Relaxed surfaces of BZr3Se2 (P63/mmc)

Miller indices refer to the conventional cell with roughly a = 3.6 Å, c = 19.8 Å. A slab's termination, or an adsorbate's site, needn't be the most stable one. Unless it was free, the lattice is the bulk crystal's, which may come from another functional.

A (0001) slab (2 B, 4 Se and 6 Zr atoms), relaxed in r2SCAN with the first 6 atoms held:
12
Lattice="3.5766 0 0 -1.7883 3.0975 0 0 0 33.0345" pbc="T T F"
Se 1.788 1.032 11.971
Zr 0 2.065 13.763
Se 1.788 1.032 15.555
Zr 0 2.065 17.48
B 0 0 18.753
Zr 1.788 1.032 20.026
Zr 1.788 1.032 7.584
B 0 0 8.714
Zr 0 2.065 10.03
Se 0 2.065 21.95
Zr 1.788 1.032 23.828
Se 0 2.065 25.465

A (0001) slab (4 B, 8 Se and 12 Zr atoms), relaxed in r2SCAN with the first 14 atoms held:
24
Lattice="3.5766 0 0 0 6.1949 0 0 0 34.9597" pbc="T T F"
Zr 0 2.065 13.009
Zr 1.788 5.162 13.009
B 0 0 14.282
B 1.788 3.097 14.282
Zr 1.788 1.032 15.555
Zr 0 4.13 15.555
Se 0 2.065 17.48
Se 1.788 5.162 17.48
Zr 1.788 1.032 19.272
Zr 0 4.13 19.272
Se 0 2.065 21.063
Se 1.788 5.162 21.063
Zr 1.788 1.032 22.988
Zr 0 4.13 22.988
Se 1.788 0.91 7.534
Zr 0 2.048 9.208
Zr 1.788 5.191 9.321
Se 1.788 1.049 11.084
Se 0 4.117 11.076
B 0 0 24.281
B 1.788 3.096 24.252
Zr 0 2.146 25.491
Zr 1.788 5.077 25.577
Se 0 4.033 27.336

A (10-10) slab (8 B, 16 Se and 24 Zr atoms), relaxed in r2SCAN:
48
Lattice="3.5766 0 0 0 19.9597 0 0 0 28.4224" pbc="T T F"
Se 1.788 13.186 7.468
Se 1.788 16.753 7.468
Zr 0 14.97 8.568
Zr 0 11.467 8.759
Zr 0 18.472 8.759
B 1.788 10.206 9.656
B 1.788 19.733 9.656
Zr 0 1.072 10.668
Zr 0 4.99 10.674
Zr 0 8.908 10.668
Se 0 13.252 10.713
Se 0 16.688 10.713
Se 1.788 3.104 11.362
Se 1.788 6.876 11.362
Zr 1.788 11.345 11.77
Zr 1.788 14.97 11.782
Zr 1.788 18.595 11.77
B 0 10.031 12.698
B 0 19.908 12.698
Zr 1.788 4.99 13.45
Zr 1.788 1.271 13.644
Zr 1.788 8.709 13.644
Se 1.788 13.201 13.862
Se 1.788 16.738 13.862
Se 0 3.222 14.56
Se 0 6.758 14.56
Zr 0 11.251 14.779
Zr 0 18.689 14.779
Zr 0 14.97 14.972
B 1.788 0.051 15.724
B 1.788 9.928 15.724
Zr 0 4.99 16.641
Zr 0 1.365 16.652
Zr 0 8.615 16.652
Se 0 13.084 17.06
Se 0 16.856 17.06
Se 1.788 3.272 17.709
Se 1.788 6.708 17.709
Zr 1.788 14.97 17.748
Zr 1.788 11.052 17.754
Zr 1.788 18.888 17.754
B 0 0.226 18.766
B 0 9.754 18.766
Zr 1.788 1.487 19.663
Zr 1.788 8.492 19.663
Zr 1.788 4.99 19.855
Se 0 3.206 20.954
Se 0 6.774 20.954

A (10-11) slab (8 B, 16 Se and 24 Zr atoms), relaxed in r2SCAN with the first 22 atoms held:
48
Lattice="3.5766 0 0 1.7883 20.1986 0 0 0 28.4785" pbc="T T F"
Se 3.577 5.435 11.796
Se 1.788 11.914 11.757
B 3.577 18.774 11.776
Se 1.788 15.455 12.306
Zr 3.577 9.853 12.482
Zr 1.788 19.873 12.992
Zr 3.577 13.526 13.052
B 1.788 8.437 13.307
Zr 3.577 3.348 13.562
Zr 3.577 17.199 13.622
Zr 3.577 7.02 14.132
Se 1.788 1.419 14.307
Se 3.577 11.439 14.817
B 1.788 18.299 14.837
Se 1.788 4.96 14.857
Se 3.577 14.98 15.367
Zr 1.788 9.378 15.543
Zr 1.788 13.051 16.113
Zr 3.577 19.398 16.053
B 3.577 7.962 16.368
Zr 1.788 2.873 16.623
Zr 1.788 16.724 16.682
Zr 3.577 18.148 7.768
Se 3.577 12.342 8.592
B 1.788 19.176 8.732
Se 3.577 15.898 9.13
Zr 1.788 10.377 9.587
Zr 1.788 0.059 10.02
Zr 1.788 13.927 9.958
B 3.577 8.985 10.271
Zr 1.788 17.616 10.627
Zr 1.788 3.8 10.702
Se 3.577 1.873 11.134
Zr 1.788 7.552 11.154
Zr 1.788 6.517 17.119
Se 3.577 0.966 17.375
Se 3.577 4.441 17.903
B 3.577 17.935 17.892
Se 1.788 10.876 17.992
Zr 3.577 8.787 18.527
Se 1.788 14.559 18.509
Zr 3.577 12.67 18.87
Zr 1.788 19.043 18.981
B 1.788 7.343 19.373
Zr 3.577 2.372 19.738
Zr 3.577 5.945 20.071
Se 1.788 0.406 20.513
Se 1.788 4.01 21.072

A (10-12) slab (8 B, 16 Se and 24 Zr atoms), relaxed in r2SCAN:
48
Lattice="3.5766 0 0 0 20.8989 0 0 0 26.6017" pbc="T T F"
Se 0 11.34 7.798
Zr 0 17.142 7.758
Zr 1.788 2.44 8.539
Zr 1.788 9.299 8.544
Se 0 0.492 8.614
Se 0 14.737 8.812
B 1.788 17.963 8.879
B 0 7.834 9.011
Zr 1.788 12.691 9.38
Zr 1.788 6.292 9.616
Se 0 4.131 9.662
Zr 0 18.97 10.238
Zr 1.788 16.22 10.545
Se 1.788 10.464 10.931
Zr 0 1.697 11.136
Zr 0 8.323 11.373
Se 1.788 20.565 11.69
B 0 17.196 11.836
B 1.788 6.796 11.875
Se 1.788 13.829 11.893
Zr 0 5.254 12.394
Zr 0 11.85 12.427
Se 1.788 3.101 12.703
Zr 1.788 18.15 13.154
Zr 0 15.385 13.448
Se 0 9.535 13.899
Zr 1.788 0.786 14.175
Zr 1.788 7.381 14.208
B 0 5.84 14.726
Se 0 19.705 14.708
B 1.788 16.339 14.766
Se 0 12.969 14.912
Zr 1.788 4.312 15.229
Zr 1.788 10.938 15.466
Se 0 2.172 15.671
Zr 0 17.314 16.057
Zr 1.788 14.564 16.363
Se 1.788 8.504 16.939
Zr 0 6.344 16.986
Zr 0 20.844 17.222
B 1.788 4.802 17.59
B 0 15.571 17.723
Se 1.788 18.797 17.79
Se 1.788 12.144 17.987
Zr 0 3.337 18.057
Zr 0 10.196 18.062
Se 1.788 1.296 18.804
Zr 1.788 16.392 18.843

A (0001) slab (6 B, 12 Se and 18 Zr atoms), relaxed in r2SCAN with the first 21 atoms held:
36
Lattice="6.1949 0 0 3.0975 5.365 0 0 0 34.9597" pbc="T T F"
Zr 2.065 0 13.009
Zr 5.162 1.788 13.009
Zr 2.065 3.577 13.009
B 0 0 14.282
B 3.097 1.788 14.282
B 6.195 3.577 14.282
Zr 4.13 0 15.555
Zr 1.032 1.788 15.555
Zr 4.13 3.577 15.555
Se 2.065 0 17.48
Se 5.162 1.788 17.48
Se 2.065 3.577 17.48
Zr 4.13 0 19.272
Zr 1.032 1.788 19.272
Zr 4.13 3.577 19.272
Se 2.065 0 21.063
Se 5.162 1.788 21.063
Se 2.065 3.577 21.063
Zr 4.13 0 22.988
Zr 1.032 1.788 22.988
Zr 4.13 3.577 22.988
Se 4.13 0 7.535
Se 1.032 1.788 7.535
Zr 2.104 0.068 9.265
Zr 5.202 1.72 9.265
Zr 8.181 3.577 9.265
Se 4.13 3.577 11.041
Se 4.13 0 11.105
Se 1.032 1.788 11.105
B 3.1 1.793 24.283
B 6.19 3.577 24.283
B 3.1 5.36 24.283
Zr 5.115 1.871 25.489
Zr 2.16 3.577 25.489
Zr 5.115 5.282 25.489
Se 4.13 3.577 27.372
